Relaxed crystal structures

NiSnGe (R-3m), relaxed in r2SCAN:
{"group": "R-3m", "cell": {"a": 4.222, "c": 20.686}, "sites": [["Ni", "6c", 0, 0, 0.2558], ["Ge", "6c", 0, 0, 0.3722], ["Sn", "6c", 0, 0, 0.1216]]}

NiGeSb (R-3m), relaxed in r2SCAN:
{"group": "R-3m", "cell": {"a": 3.967, "c": 26.172}, "sites": [["Ni", "6c", 0, 0, 0.274], ["Ge", "6c", 0, 0, 0.3668], ["Sb", "6c", 0, 0, 0.107]]}

Ni2GaGe2Sb (R-3m), relaxed in r2SCAN:
{"group": "R-3m", "cell": {"a": 4.015, "c": 44.355}, "sites": [["Ni", "6c", 0, 0, 0.3906], ["Ni", "6c", 0, 0, 0.1304], ["Ga", "6c", 0, 0, 0.0742], ["Ge", "6c", 0, 0, 0.4439], ["Ge", "6c", 0, 0, 0.1854], ["Sb", "6c", 0, 0, 0.3003]]}

NiGaSb (R-3m), relaxed in r2SCAN:
{"group": "R-3m", "cell": {"a": 4.051, "c": 24.724}, "sites": [["Ni", "6c", 0, 0, 0.2679], ["Ga", "6c", 0, 0, 0.3658], ["Sb", "6c", 0, 0, 0.105]]}

NiGeSb (Pca21), relaxed in r2SCAN:
{"group": "Pca2_1", "cell": {"a": 6.333, "b": 5.373, "c": 6.367}, "sites": [["Ni", "4a", 0.9887, 0.7701, 0.01], ["Ge", "4a", 0.3472, 0.1656, 0.3589], ["Sb", "4a", 0.6365, 0.3162, 0.6377]]}

NiSbAs (Pca21), relaxed in r2SCAN:
{"group": "Pca2_1", "cell": {"a": 6.022, "b": 5.993, "c": 6.034}, "sites": [["Ni", "4a", 0.9881, 0.7672, 0.01], ["As", "4a", 0.37, 0.1196, 0.3751], ["Sb", "4a", 0.6242, 0.3678, 0.6307]]}

NiGeTe (P21/c), relaxed in r2SCAN:
{"group": "P2_1/c", "cell": {"a": 6.278, "b": 6.081, "c": 6.237, "beta": 106.15}, "sites": [["Ni", "4e", 0.2622, 0.014, 0.2474], ["Ge", "4e", 0.372, 0.3587, 0.1268], ["Te", "4e", 0.1553, 0.631, 0.3442]]}

NiGeTe (P21/c), relaxed in PBEsol:
{"group": "P2_1/c", "cell": {"a": 6.209, "b": 6.049, "c": 6.185, "beta": 106.43}, "sites": [["Ni", "4e", 0.2603, 0.0136, 0.2475], ["Ge", "4e", 0.3714, 0.3548, 0.1267], ["Te", "4e", 0.1539, 0.6326, 0.3456]]}
